Relaxed point defects in KHoO2 (R-3m)

Each is one defect in a periodic cell, named by the atoms that it adds and removes. Nearby atoms may have rearranged, and its site needn't be the most stable one. Unless it was free, the lattice is the bulk crystal's, which may come from another functional.

Tc in place of one Ho atom (Ho15K16O32Tc, charge +4), loosely relaxed in r2SCAN:
64
Lattice="6.8589 -3.96 -6.1884 0 7.92 -6.1884 6.8589 3.96 6.1884" pbc="T T T"
O 6.859 1.974 -10.394
O 5.14 4.949 -10.392
O 8.575 4.95 -10.39
Ho 5.159 2.974 -9.299
Ho 8.559 2.975 -9.297
Ho 6.857 5.922 -9.299
O 6.858 3.957 -8.142
K 6.856 1.956 -6.236
K 5.125 4.955 -6.233
K 8.588 4.956 -6.232
K 3.38 7.917 -6.191
K 6.857 7.913 -6.191
O 3.476 0.03 -4.237
O 10.238 0.032 -4.237
O 6.857 0.067 -4.196
O 1.767 2.993 -4.236
O 11.945 2.991 -4.241
O 8.235 3.161 -4.15
O 3.489 5.901 -4.196
O 10.227 5.903 -4.197
O 5.148 8.848 -4.238
O 8.568 8.847 -4.241
O 5.482 3.163 -4.146
O 6.856 5.55 -4.145
Ho 5.106 0.921 -3.097
Ho 8.608 0.924 -3.097
Ho 3.353 3.958 -3.096
Tc 6.862 3.956 -3.099
Ho 10.361 3.958 -3.098
Ho 13.712 3.96 -3.097
Ho 5.104 6.992 -3.096
Ho 8.61 6.992 -3.098
Ho 3.428 9.897 -3.095
Ho 10.286 9.895 -3.096
O 6.856 2.364 -2.051
O 5.483 4.752 -2.051
O 5.147 -0.933 -1.955
O 8.566 -0.932 -1.956
O 3.49 2.014 -1.999
O 10.224 2.014 -2
O 8.236 4.754 -2.049
O 1.767 4.923 -1.956
O 11.943 4.925 -1.954
O 6.857 7.845 -2
O 3.475 7.883 -1.955
O 10.24 7.88 -1.957
K 10.335 -0.002 -0.005
K 1.69 2.926 -0.003
K 12.023 2.927 -0.004
K 5.127 2.956 0.037
K 8.587 2.957 0.036
K 3.428 5.935 -0.005
K 10.287 5.937 0.002
K 6.858 5.957 0.041
K 5.167 8.948 -0.004
K 8.549 8.946 -0.006
O 6.858 3.958 1.949
Ho 6.859 1.991 3.106
Ho 5.156 4.942 3.104
Ho 8.56 4.94 3.103
O 5.141 2.966 4.196
O 8.575 2.966 4.197
O 6.858 5.943 4.197
K 6.857 3.957 6.184

Tc in place of one Ho atom (Ho15K16O32Tc, charge +2, atomic moments summing to 1.9 μB), loosely relaxed in r2SCAN:
64
Lattice="6.8589 -3.96 -6.1884 0 7.92 -6.1884 6.8589 3.96 6.1884" pbc="T T T"
O 6.859 1.975 -10.408
O 5.14 4.951 -10.405
O 8.578 4.951 -10.402
Ho 5.15 2.969 -9.29
O 6.86 3.96 -8.144
K 8.555 -1.014 -6.192
K 6.854 1.993 -6.188
K 5.148 4.932 -6.192
K 8.567 4.938 -6.199
K 3.401 7.914 -6.192
K 6.856 7.914 -6.19
O 3.458 0.023 -4.241
O 6.859 0.035 -4.213
O 10.249 0.03 -4.238
O 1.747 2.977 -4.24
O 11.962 2.978 -4.242
O 5.34 3.088 -4.161
O 8.353 3.111 -4.156
O 6.865 5.651 -4.156
O 3.462 5.922 -4.215
O 10.256 5.922 -4.219
O 5.152 8.856 -4.237
O 8.563 8.86 -4.241
Ho 6.856 -1.986 -3.103
Ho 5.127 0.977 -3.11
Ho 8.58 0.981 -3.103
Ho 3.407 3.952 -3.106
Tc 6.859 3.957 -3.1
Ho 10.309 3.963 -3.09
Ho 13.713 3.96 -3.096
Ho 1.708 6.927 -3.102
Ho 5.137 6.933 -3.092
Ho 8.586 6.938 -3.085
Ho 3.429 9.898 -3.094
Ho 6.861 9.9 -3.092
Ho 10.286 9.896 -3.096
O 5.152 -0.945 -1.955
O 8.562 -0.939 -1.956
O 3.457 1.993 -1.975
O 10.253 1.994 -1.979
O 6.85 2.264 -2.042
O 5.362 4.804 -2.041
O 8.378 4.828 -2.034
O 1.754 4.935 -1.954
O 11.964 4.939 -1.951
O 3.467 7.884 -1.956
O 6.856 7.88 -1.98
O 10.257 7.887 -1.953
K 10.314 -0.001 -0.005
K 12.015 2.947 -0.005
K 5.148 2.974 0.002
K 8.564 2.98 -0.005
K 3.428 5.935 -0.004
K 6.86 5.919 -0.009
K 10.286 5.936 0
K 5.159 8.928 -0.002
K 8.559 8.926 -0.003
O 6.855 3.955 1.949
Ho 5.148 4.948 3.097
Ho 8.566 4.944 3.095
O 5.14 2.964 4.209
O 8.575 2.964 4.212
O 6.857 5.942 4.211
K 6.857 3.957 6.185

Tc in place of one Ho atom (Ho15K16O32Tc, atomic moments summing to 1.9 μB), loosely relaxed in r2SCAN:
64
Lattice="6.8589 -3.96 -6.1884 0 7.92 -6.1884 6.8589 3.96 6.1884" pbc="T T T"
O 6.858 1.976 -10.423
O 5.142 4.949 -10.421
O 8.574 4.948 -10.422
Ho 5.144 2.966 -9.28
Ho 8.571 2.966 -9.279
Ho 6.858 5.938 -9.28
O 6.857 3.958 -8.14
K 3.431 7.916 -6.193
K 6.856 7.916 -6.191
K 6.859 2.04 -6.129
K 5.194 4.917 -6.133
K 8.524 4.917 -6.136
O 3.433 0.007 -4.243
O 6.857 0.002 -4.238
O 10.281 0.009 -4.244
O 1.724 2.966 -4.243
O 5.198 2.999 -4.193
O 8.51 3.003 -4.185
O 11.99 2.966 -4.244
O 6.858 5.843 -4.171
O 3.434 5.935 -4.24
O 10.281 5.935 -4.241
O 5.15 8.896 -4.245
O 8.565 8.894 -4.247
Ho 5.151 1.006 -3.102
Ho 8.564 1.004 -3.101
Ho 3.45 3.956 -3.099
Tc 6.859 3.957 -3.097
Ho 10.265 3.959 -3.096
Ho 5.151 6.91 -3.095
Ho 8.565 6.909 -3.093
Ho 3.425 9.897 -3.096
Ho 10.287 9.895 -3.096
O 3.435 1.98 -1.954
O 10.279 1.98 -1.956
O 6.857 2.072 -2.024
O 1.726 4.95 -1.951
O 5.206 4.911 -2.011
O 8.517 4.917 -2.001
O 3.434 7.905 -1.95
O 6.857 7.91 -1.956
O 5.151 -0.981 -1.95
O 8.562 -0.979 -1.948
O 11.989 4.951 -1.95
O 10.283 7.904 -1.95
K 5.191 2.998 -0.059
K 8.521 2.998 -0.061
K 6.856 5.873 -0.064
K 10.284 -0.003 -0.005
K 1.713 2.972 -0.006
K 11.998 2.973 -0.006
K 3.428 5.936 -0.004
K 10.285 5.935 -0.002
K 5.141 8.9 -0.003
K 8.573 8.899 -0.004
O 6.858 3.956 1.949
Ho 6.86 1.974 3.086
Ho 8.574 4.95 3.085
Ho 5.143 4.95 3.085
Ho 6.856 7.919 3.092
O 5.141 2.965 4.224
O 8.574 2.967 4.226
O 6.857 5.939 4.226
K 6.856 3.956 6.184

Tc in place of one Ho atom (Ho15K16O32Tc, charge -2), loosely relaxed in r2SCAN:
64
Lattice="6.8589 -3.96 -6.1884 0 7.92 -6.1884 6.8589 3.96 6.1884" pbc="T T T"
O 6.858 1.977 -10.449
O 5.14 4.947 -10.447
O 8.574 4.948 -10.444
O 6.857 3.958 -8.167
K 6.86 2.063 -6.117
K 5.218 4.906 -6.116
K 8.5 4.905 -6.118
O 6.857 0.006 -4.259
O 5.075 2.927 -4.318
O 8.642 2.927 -4.317
O 3.436 5.932 -4.259
O 10.278 5.933 -4.261
O 6.858 6.02 -4.322
O 3.415 -0.002 -4.231
O 10.298 0.002 -4.23
O 1.707 2.956 -4.23
O 12.007 2.955 -4.231
O 5.152 8.916 -4.23
O 8.566 8.916 -4.231
Ho 6.855 -1.966 -3.088
Ho 1.727 0.993 -3.106
Ho 11.992 0.993 -3.105
Ho 5.194 1.074 -3.097
Ho 8.52 1.071 -3.096
Ho 3.526 3.958 -3.098
Tc 6.858 3.96 -3.099
Ho 10.186 3.962 -3.097
Ho 13.714 3.962 -3.098
Ho 5.193 6.836 -3.096
Ho 8.522 6.836 -3.097
Ho 1.727 6.918 -3.087
Ho 11.987 6.917 -3.088
Ho 6.859 9.883 -3.105
Ho 10.288 9.895 -3.097
O 5.148 -1.002 -1.962
O 8.564 -1.003 -1.964
O 1.708 4.957 -1.961
O 12.006 4.959 -1.96
O 3.416 7.918 -1.964
O 10.3 7.915 -1.962
O 6.856 1.901 -1.878
O 3.436 1.982 -1.938
O 10.279 1.984 -1.941
O 5.075 4.984 -1.876
O 8.641 4.987 -1.874
O 6.858 7.906 -1.938
K 5.214 3.009 -0.076
K 8.498 3.007 -0.079
K 6.855 5.851 -0.077
K 3.477 -0.002 -0.002
K 6.857 -0.001 -0.006
K 10.237 -0.003 -0.007
K 1.739 3.008 -0.002
K 11.976 3.008 -0.004
K 3.428 5.937 -0.007
K 10.286 5.937 -0.003
K 5.119 8.863 -0.004
K 8.594 8.864 -0.003
O 6.859 3.956 1.97
Ho 3.429 1.978 3.091
O 5.14 2.965 4.252
O 8.577 2.965 4.253
O 6.857 5.944 4.251
K 6.857 3.957 6.182

Tc in place of one Ho atom (Ho15K16O32Tc, charge -1, atomic moments summing to 0.9 μB), loosely relaxed in r2SCAN:
64
Lattice="6.8589 -3.96 -6.1884 0 7.92 -6.1884 6.8589 3.96 6.1884" pbc="T T T"
O 6.857 1.976 -10.44
O 5.136 4.95 -10.437
O 8.575 4.949 -10.438
O 6.856 3.958 -8.153
K 8.59 -0.959 -6.188
K 6.856 7.916 -6.192
K 6.865 2.048 -6.122
K 5.194 4.922 -6.137
K 8.514 4.91 -6.123
O 8.63 2.934 -4.304
O 3.438 5.928 -4.252
O 10.282 5.937 -4.251
O 3.423 0.002 -4.24
O 6.852 0.006 -4.242
O 10.298 -0.001 -4.233
O 1.717 2.957 -4.235
O 5.167 2.972 -4.244
O 12.004 2.958 -4.233
O 6.865 5.912 -4.236
O 5.157 8.906 -4.232
O 8.563 8.904 -4.239
Ho 6.862 -1.98 -3.098
Ho 1.716 0.995 -3.098
Ho 5.157 1.027 -3.098
Ho 11.994 0.992 -3.101
Ho 8.545 1.056 -3.113
Ho 3.503 3.962 -3.084
Tc 6.857 3.957 -3.098
Ho 10.212 3.954 -3.114
Ho 1.723 6.922 -3.091
Ho 5.168 6.857 -3.082
Ho 8.558 6.887 -3.097
Ho 12 6.919 -3.095
Ho 3.428 9.897 -3.096
Ho 6.854 9.894 -3.094
Ho 10.287 9.895 -3.097
O 5.151 -0.99 -1.957
O 8.558 -0.992 -1.961
O 6.848 2.002 -1.96
O 8.546 4.941 -1.952
O 1.711 4.955 -1.961
O 11.994 4.958 -1.958
O 3.418 7.916 -1.96
O 6.862 7.906 -1.954
O 10.292 7.909 -1.953
O 3.434 1.98 -1.945
O 10.276 1.988 -1.946
O 5.084 4.978 -1.891
K 5.201 3.005 -0.07
K 8.521 2.992 -0.058
K 6.849 5.865 -0.072
K 3.455 0.003 0.005
K 10.26 -0.008 -0.014
K 11.994 2.993 -0.009
K 3.428 5.936 -0.004
K 10.285 5.935 -0.002
K 5.126 8.873 -0.006
K 8.579 8.88 0.001
O 6.86 3.957 1.961
Ho 6.856 7.921 3.091
O 5.141 2.964 4.244
O 8.581 2.964 4.242
O 6.859 5.943 4.243
K 6.857 3.957 6.183

Tc in place of one Ho atom (Ho15K16O32Tc, charge +1, atomic moments summing to 2.9 μB), loosely relaxed in r2SCAN:
64
Lattice="6.8589 -3.96 -6.1884 0 7.92 -6.1884 6.8589 3.96 6.1884" pbc="T T T"
O 6.858 1.977 -10.413
O 5.142 4.948 -10.412
O 8.574 4.948 -10.412
O 6.857 3.957 -8.145
K 6.857 2.004 -6.174
K 5.165 4.932 -6.174
K 8.55 4.933 -6.175
K 6.857 7.915 -6.193
O 3.451 0.02 -4.24
O 6.858 0.018 -4.228
O 10.264 0.022 -4.241
O 1.745 2.976 -4.241
O 11.971 2.974 -4.242
O 5.295 3.055 -4.175
O 8.417 3.056 -4.175
O 6.857 5.757 -4.176
O 3.447 5.927 -4.228
O 10.269 5.928 -4.229
O 5.152 8.876 -4.242
O 8.563 8.877 -4.244
Ho 6.857 -1.98 -3.094
Ho 5.149 0.993 -3.096
Ho 8.566 0.993 -3.096
Ho 3.436 3.96 -3.096
Tc 6.858 3.957 -3.098
Ho 10.279 3.961 -3.098
Ho 1.716 6.925 -3.094
Ho 5.146 6.919 -3.096
Ho 8.569 6.92 -3.098
Ho 12 6.926 -3.095
Ho 10.287 9.895 -3.098
O 5.15 -0.963 -1.951
O 8.564 -0.962 -1.951
O 3.447 1.989 -1.969
O 10.268 1.99 -1.971
O 6.857 2.158 -2.019
O 1.742 4.939 -1.951
O 5.299 4.857 -2.02
O 8.419 4.86 -2.019
O 11.97 4.939 -1.951
O 3.451 7.895 -1.952
O 6.858 7.895 -1.97
O 10.264 7.894 -1.952
K 3.415 -0.003 -0.004
K 10.299 -0.002 -0.004
K 1.707 2.955 -0.004
K 5.164 2.979 -0.02
K 8.55 2.98 -0.022
K 12.007 2.955 -0.003
K 3.428 5.936 -0.005
K 6.857 5.911 -0.021
K 10.286 5.936 -0.003
K 5.15 8.917 -0.003
K 8.564 8.918 -0.004
O 6.858 3.957 1.949
Ho 3.428 1.978 3.091
Ho 6.859 1.977 3.09
Ho 5.144 4.948 3.089
Ho 8.572 4.949 3.09
Ho 6.857 7.919 3.09
O 5.141 2.966 4.218
O 8.575 2.967 4.218
O 6.857 5.942 4.218
K 6.857 3.956 6.183

Tc in place of one Ho atom (Ho15K16O32Tc, charge +3, atomic moments summing to 1 μB), relaxed in r2SCAN:
64
Lattice="6.8589 -3.96 -6.1884 0 7.92 -6.1884 6.8589 3.96 6.1884" pbc="T T T"
O 6.858 1.976 -10.399
O 5.141 4.95 -10.397
O 8.574 4.949 -10.397
Ho 8.564 2.97 -9.293
Ho 6.858 5.931 -9.293
O 6.857 3.958 -8.145
K 6.856 1.974 -6.215
K 5.139 4.944 -6.213
K 8.573 4.945 -6.213
K 3.391 7.917 -6.19
K 6.856 7.915 -6.191
O 3.471 0.031 -4.237
O 10.245 0.033 -4.238
O 6.857 0.051 -4.206
O 1.764 2.986 -4.238
O 11.95 2.986 -4.239
O 3.473 5.911 -4.21
O 10.242 5.912 -4.212
O 5.15 8.852 -4.237
O 8.565 8.85 -4.24
O 5.422 3.128 -4.144
O 8.294 3.127 -4.145
O 6.857 5.602 -4.142
Ho 8.594 0.95 -3.099
Ho 5.12 0.951 -3.099
Ho 3.385 3.958 -3.097
Tc 6.859 3.957 -3.098
Ho 10.33 3.961 -3.098
Ho 12.009 6.93 -3.105
Ho 5.119 6.961 -3.095
Ho 8.597 6.962 -3.096
Ho 10.287 9.896 -3.098
O 6.858 2.312 -2.053
O 5.423 4.785 -2.05
O 5.149 -0.937 -1.954
O 8.564 -0.936 -1.953
O 3.473 2.003 -1.985
O 10.241 2.004 -1.988
O 8.294 4.786 -2.05
O 1.764 4.928 -1.954
O 11.951 4.928 -1.955
O 3.471 7.885 -1.957
O 6.857 7.863 -1.992
O 10.243 7.884 -1.956
K 10.325 -0.002 -0.004
K 1.694 2.935 -0.002
K 12.019 2.935 -0.003
K 5.141 2.967 0.017
K 8.574 2.967 0.016
K 3.427 5.937 -0.005
K 6.858 5.939 0.018
K 10.287 5.937 -0.003
K 5.163 8.938 -0.004
K 8.552 8.938 -0.004
O 6.858 3.956 1.949
Ho 3.426 1.979 3.091
Ho 6.86 1.987 3.1
Ho 5.154 4.942 3.1
Ho 8.563 4.943 3.099
Ho 6.858 7.919 3.09
O 5.14 2.964 4.202
O 8.576 2.965 4.203
O 6.858 5.943 4.204
K 6.857 3.957 6.182

Tc in place of one Ho atom (Ho15K16O32Tc, charge +4), loosely relaxed in HSE06:
64
Lattice="6.8589 -3.96 -6.1884 0 7.92 -6.1884 6.8589 3.96 6.1884" pbc="T T T"
O 6.86 1.973 -10.388
O 5.139 4.948 -10.385
O 8.576 4.95 -10.383
Ho 5.16 2.973 -9.298
Ho 8.557 2.974 -9.296
Ho 6.855 5.921 -9.298
O 6.857 3.958 -8.154
K 6.858 1.956 -6.235
K 5.125 4.957 -6.232
K 8.59 4.958 -6.232
K 6.857 7.915 -6.194
O 3.476 0.028 -4.227
O 10.24 0.03 -4.228
O 6.858 0.065 -4.181
O 1.763 2.994 -4.225
O 11.946 2.989 -4.234
O 3.487 5.902 -4.181
O 10.226 5.904 -4.18
O 5.148 8.849 -4.229
O 8.567 8.849 -4.233
O 5.504 3.176 -4.135
O 8.215 3.174 -4.136
O 6.858 5.526 -4.134
Ho 5.105 0.919 -3.098
Ho 8.61 0.92 -3.096
Ho 3.352 3.958 -3.097
Tc 6.861 3.958 -3.099
Ho 10.369 3.958 -3.098
Ho 13.707 3.962 -3.096
Ho 5.102 6.995 -3.096
Ho 8.612 6.998 -3.097
Ho 3.428 9.895 -3.094
Ho 10.286 9.892 -3.095
O 6.858 2.391 -2.061
O 5.504 4.74 -2.061
O 8.215 4.741 -2.061
O 5.145 -0.934 -1.966
O 8.566 -0.935 -1.967
O 3.489 2.013 -2.014
O 10.225 2.014 -2.015
O 1.765 4.92 -1.967
O 11.944 4.926 -1.96
O 6.856 7.845 -2.014
O 3.474 7.883 -1.965
O 10.242 7.88 -1.965
K 3.385 -0.003 -0.003
K 10.329 -0.003 -0.007
K 1.692 2.93 -0.003
K 12.023 2.93 -0.005
K 5.126 2.957 0.035
K 8.589 2.958 0.036
K 3.427 5.935 -0.007
K 10.285 5.937 0.004
K 6.858 5.957 0.039
K 5.163 8.945 -0.005
K 8.552 8.943 -0.008
O 6.857 3.956 1.963
Ho 6.86 1.989 3.108
Ho 5.156 4.943 3.106
Ho 8.56 4.939 3.103
O 5.141 2.966 4.187
O 8.577 2.966 4.189
O 6.859 5.944 4.187
K 6.857 3.958 6.183

Tc in place of one Ho atom (Ho15K16O32Tc, charge +3, atomic moments summing to 1 μB), loosely relaxed in HSE06:
64
Lattice="6.8589 -3.96 -6.1884 0 7.92 -6.1884 6.8589 3.96 6.1884" pbc="T T T"
O 6.857 1.974 -10.39
O 5.141 4.949 -10.388
O 8.574 4.949 -10.388
O 6.857 3.959 -8.158
K 6.857 1.976 -6.212
K 5.138 4.945 -6.211
K 8.577 4.945 -6.212
K 6.856 7.916 -6.193
O 3.47 0.033 -4.229
O 10.245 0.035 -4.231
O 6.857 0.053 -4.193
O 1.765 2.985 -4.229
O 11.949 2.984 -4.229
O 3.473 5.911 -4.194
O 10.242 5.912 -4.196
O 5.151 8.849 -4.226
O 8.563 8.848 -4.229
O 5.437 3.138 -4.134
O 8.278 3.137 -4.133
O 6.858 5.573 -4.126
Ho 6.858 -1.986 -3.105
Ho 8.595 0.95 -3.102
Ho 5.118 0.952 -3.103
Ho 3.386 3.958 -3.098
Tc 6.858 3.957 -3.097
Ho 10.33 3.962 -3.096
Ho 1.706 6.928 -3.104
Ho 12.008 6.929 -3.104
Ho 5.116 6.96 -3.091
Ho 8.6 6.961 -3.09
O 6.858 2.342 -2.067
O 5.438 4.775 -2.06
O 8.278 4.776 -2.059
O 5.148 -0.935 -1.966
O 8.564 -0.934 -1.965
O 3.472 2.002 -2.003
O 10.242 2.003 -2.004
O 1.764 4.927 -1.964
O 11.952 4.928 -1.964
O 3.471 7.884 -1.966
O 6.857 7.862 -2.006
O 10.245 7.884 -1.964
K 3.398 -0.002 -0.002
K 10.318 -0.002 -0.004
K 1.698 2.941 -0.002
K 12.017 2.94 -0.003
K 5.136 2.967 0.016
K 8.578 2.968 0.017
K 3.428 5.938 -0.007
K 6.858 5.941 0.016
K 10.287 5.937 -0.005
K 5.159 8.932 -0.001
K 8.555 8.932 -0.002
O 6.857 3.956 1.958
Ho 3.425 1.979 3.089
Ho 6.86 1.987 3.101
Ho 10.286 1.976 3.089
Ho 5.155 4.941 3.102
Ho 8.561 4.942 3.1
Ho 6.857 7.919 3.089
O 5.138 2.962 4.193
O 8.578 2.964 4.195
O 6.858 5.945 4.195
K 6.857 3.957 6.181

Tc in place of one Ho atom (Ho15K16O32Tc, charge +2, atomic moments summing to 1.9 μB), loosely relaxed in HSE06:
64
Lattice="6.8589 -3.96 -6.1884 0 7.92 -6.1884 6.8589 3.96 6.1884" pbc="T T T"
O 6.861 1.973 -10.4
O 5.141 4.953 -10.396
O 8.578 4.951 -10.393
Ho 5.154 2.97 -9.291
O 6.862 3.961 -8.154
K 6.848 1.988 -6.192
K 5.145 4.933 -6.191
K 8.574 4.946 -6.198
K 3.408 7.913 -6.194
K 6.857 7.916 -6.19
O 3.457 0.025 -4.231
O 6.86 0.039 -4.198
O 10.243 0.033 -4.23
O 1.749 2.975 -4.23
O 11.956 2.98 -4.229
O 5.337 3.08 -4.161
O 3.464 5.92 -4.2
O 10.261 5.924 -4.205
O 5.151 8.851 -4.229
O 8.563 8.857 -4.23
O 8.319 3.129 -4.137
O 6.869 5.618 -4.139
Ho 6.855 -1.983 -3.101
Ho 5.122 0.985 -3.116
Ho 8.579 0.981 -3.1
Ho 12.003 0.991 -3.092
Ho 3.42 3.943 -3.114
Tc 6.858 3.957 -3.097
Ho 10.297 3.971 -3.082
Ho 13.714 3.959 -3.098
Ho 1.709 6.924 -3.102
Ho 5.137 6.933 -3.095
Ho 8.592 6.931 -3.078
Ho 6.861 9.895 -3.094
Ho 10.286 9.897 -3.097
O 6.846 2.296 -2.056
O 5.395 4.786 -2.058
O 5.153 -0.943 -1.967
O 8.562 -0.936 -1.965
O 3.452 1.991 -1.989
O 10.25 1.996 -1.994
O 8.381 4.835 -2.035
O 1.76 4.932 -1.967
O 11.963 4.94 -1.962
O 3.471 7.881 -1.967
O 6.854 7.876 -1.995
O 10.26 7.888 -1.964
K 10.307 0.001 -0.002
K 1.699 2.951 -0.005
K 5.141 2.968 0.001
K 8.569 2.983 -0.003
K 12.01 2.953 -0.004
K 3.428 5.937 -0.004
K 6.868 5.925 -0.004
K 10.286 5.937 -0.001
K 5.156 8.923 0
K 8.565 8.92 -0.003
O 6.851 3.953 1.96
Ho 3.427 1.978 3.092
Ho 8.563 4.941 3.095
O 5.138 2.963 4.197
O 8.574 2.962 4.203
O 6.855 5.942 4.203
K 6.857 3.958 6.185

Tc in place of one Ho atom (Ho15K16O32Tc, charge +1, atomic moments summing to 2.9 μB), relaxed in HSE06:
64
Lattice="6.8589 -3.96 -6.1884 0 7.92 -6.1884 6.8589 3.96 6.1884" pbc="T T T"
O 6.858 1.973 -10.403
O 5.14 4.949 -10.403
O 8.575 4.949 -10.403
O 6.857 3.958 -8.156
K 6.857 1.996 -6.177
K 5.159 4.937 -6.177
K 8.556 4.937 -6.177
K 6.857 7.916 -6.192
O 3.453 0.023 -4.23
O 6.858 0.02 -4.214
O 10.262 0.023 -4.23
O 1.748 2.975 -4.23
O 11.967 2.975 -4.23
O 5.307 3.062 -4.165
O 8.408 3.062 -4.165
O 6.858 5.747 -4.165
O 3.448 5.926 -4.214
O 10.267 5.925 -4.213
O 5.152 8.873 -4.23
O 8.563 8.873 -4.23
Ho 6.858 -1.98 -3.097
Ho 5.152 1.001 -3.098
Ho 8.563 1.001 -3.097
Ho 3.445 3.958 -3.098
Tc 6.857 3.957 -3.098
Ho 10.271 3.958 -3.097
Ho 1.716 6.926 -3.097
Ho 5.15 6.913 -3.097
Ho 8.565 6.913 -3.097
Ho 12 6.926 -3.098
Ho 6.857 9.896 -3.097
O 5.151 -0.958 -1.965
O 8.564 -0.958 -1.965
O 3.447 1.989 -1.982
O 10.267 1.989 -1.982
O 6.857 2.168 -2.029
O 1.747 4.938 -1.965
O 5.307 4.852 -2.029
O 8.408 4.852 -2.029
O 11.968 4.938 -1.965
O 3.453 7.893 -1.965
O 6.857 7.895 -1.982
O 10.262 7.893 -1.965
K 3.418 -0.003 -0.003
K 10.297 -0.002 -0.003
K 1.708 2.958 -0.003
K 5.158 2.976 -0.017
K 8.556 2.977 -0.017
K 12.006 2.958 -0.003
K 3.428 5.937 -0.004
K 6.858 5.918 -0.017
K 10.287 5.937 -0.004
K 5.148 8.916 -0.003
K 8.567 8.915 -0.003
O 6.857 3.957 1.96
Ho 3.428 1.977 3.09
Ho 10.287 1.977 3.09
Ho 5.141 4.948 3.091
Ho 8.573 4.948 3.091
Ho 6.858 7.917 3.09
O 5.139 2.965 4.208
O 8.575 2.965 4.208
O 6.857 5.941 4.208
K 6.857 3.957 6.184

Tc in place of one Ho atom (Ho15K16O32Tc, atomic moments summing to 1.9 μB), relaxed in HSE06:
64
Lattice="6.8589 -3.96 -6.1884 0 7.92 -6.1884 6.8589 3.96 6.1884" pbc="T T T"
O 6.858 1.975 -10.411
O 5.141 4.949 -10.41
O 8.574 4.949 -10.41
O 6.857 3.959 -8.155
K 3.428 7.916 -6.192
K 6.857 7.917 -6.191
K 6.857 2.03 -6.141
K 5.182 4.922 -6.145
K 8.534 4.923 -6.147
O 3.438 0.011 -4.232
O 6.858 0.008 -4.228
O 10.277 0.012 -4.233
O 1.73 2.968 -4.231
O 5.206 3.004 -4.192
O 8.503 3.007 -4.187
O 11.984 2.968 -4.232
O 6.858 5.83 -4.168
O 3.438 5.933 -4.228
O 10.277 5.932 -4.228
O 5.15 8.888 -4.233
O 8.564 8.888 -4.233
Ho 6.858 -1.977 -3.094
Ho 5.155 1.017 -3.104
Ho 8.559 1.015 -3.103
Ho 3.464 3.956 -3.099
Tc 6.857 3.957 -3.097
Ho 10.252 3.958 -3.097
Ho 1.716 6.924 -3.093
Ho 5.155 6.899 -3.093
Ho 8.559 6.898 -3.091
Ho 11.999 6.924 -3.094
Ho 6.859 9.89 -3.101
Ho 10.286 9.897 -3.097
O 5.151 -0.973 -1.963
O 8.564 -0.972 -1.962
O 3.438 1.982 -1.966
O 10.277 1.982 -1.966
O 6.858 2.085 -2.027
O 1.731 4.946 -1.963
O 5.212 4.907 -2.007
O 8.509 4.911 -2.002
O 11.984 4.946 -1.963
O 3.439 7.903 -1.962
O 6.857 7.906 -1.967
O 10.277 7.903 -1.963
K 6.857 5.884 -0.054
K 10.287 -0.003 -0.003
K 1.712 2.97 -0.005
K 5.181 2.991 -0.048
K 8.532 2.992 -0.049
K 12.001 2.97 -0.005
K 3.428 5.937 -0.003
K 10.287 5.937 -0.003
K 5.143 8.904 -0.001
K 8.573 8.903 -0.003
K 6.857 11.877 -0.003
O 6.857 3.955 1.96
Ho 3.427 1.977 3.091
Ho 5.139 4.951 3.088
Ho 8.576 4.951 3.086
Ho 6.857 7.918 3.091
O 5.141 2.965 4.213
O 8.573 2.966 4.214
O 6.857 5.938 4.216

Tc in place of one Ho atom (Ho15K16O32Tc, charge -1, atomic moments summing to 0.9 μB), relaxed in HSE06:
64
Lattice="6.8589 -3.96 -6.1884 0 7.92 -6.1884 6.8589 3.96 6.1884" pbc="T T T"
O 6.856 1.976 -10.425
O 5.138 4.95 -10.422
O 8.573 4.949 -10.425
O 6.856 3.958 -8.167
K 6.857 7.917 -6.191
K 10.269 7.913 -6.197
K 6.864 2.043 -6.128
K 5.182 4.924 -6.15
K 8.519 4.909 -6.129
O 8.636 2.93 -4.292
O 3.432 0.006 -4.228
O 6.854 0.007 -4.236
O 10.291 -0.001 -4.223
O 1.721 2.96 -4.226
O 5.162 2.976 -4.233
O 12.002 2.961 -4.223
O 3.441 5.93 -4.24
O 6.859 5.915 -4.232
O 10.275 5.935 -4.237
O 5.152 8.904 -4.226
O 8.565 8.899 -4.228
Ho 6.863 -1.974 -3.096
Ho 1.719 0.997 -3.1
Ho 5.169 1.033 -3.098
Ho 11.99 0.994 -3.104
Ho 8.54 1.056 -3.111
Ho 3.503 3.964 -3.083
Tc 6.858 3.957 -3.097
Ho 10.212 3.951 -3.112
Ho 1.725 6.92 -3.091
Ho 5.174 6.859 -3.084
Ho 8.547 6.881 -3.097
Ho 11.995 6.917 -3.095
Ho 6.852 9.888 -3.099
O 5.149 -0.985 -1.967
O 8.563 -0.989 -1.968
O 3.439 1.979 -1.957
O 6.856 1.999 -1.962
O 10.274 1.985 -1.955
O 8.552 4.938 -1.962
O 1.713 4.952 -1.971
O 11.994 4.954 -1.969
O 3.424 7.915 -1.972
O 6.861 7.908 -1.959
O 10.283 7.908 -1.968
O 5.08 4.984 -1.902
K 5.195 3.004 -0.066
K 6.851 5.872 -0.067
K 3.446 0.001 0.003
K 1.727 2.992 -0.004
K 8.533 2.99 -0.045
K 11.997 2.985 -0.009
K 3.428 5.937 -0.003
K 10.287 5.937 -0.003
K 5.128 8.881 -0.003
K 8.577 8.888 0.003
K 6.857 11.877 -0.003
O 6.859 3.956 1.972
Ho 3.428 1.977 3.091
Ho 10.287 1.977 3.091
Ho 6.858 7.917 3.091
O 5.142 2.965 4.23
O 8.576 2.965 4.227
O 6.859 5.938 4.23
